Relaxed crystal structures

Sr2Fe2O5 (Pnma), relaxed in r2SCAN+U:
{"group": "Pnma", "cell": {"a": 5.541, "b": 15.484, "c": 5.706}, "sites": [["Sr", "8d", 0.4956, 0.1086, 0.017], ["Fe", "4a", 0, 0, 0], ["Fe", "4c", 0.9584, 0.25, 0.9316], ["O", "8d", 0.2494, 0.9915, 0.2507], ["O", "8d", 0.0126, 0.1397, 0.0513], ["O", "4c", 0.6241, 0.25, 0.8593]]}

PbFeO2 (Imma), relaxed in r2SCAN+U:
{"group": "Imma", "cell": {"a": 8.969, "b": 5.519, "c": 4.983}, "sites": [["Pb", "4e", 0, 0.25, 0.7446], ["Fe", "4c", 0.25, 0.25, 0.25], ["O", "8f", 0.3383, 0, 0]]}
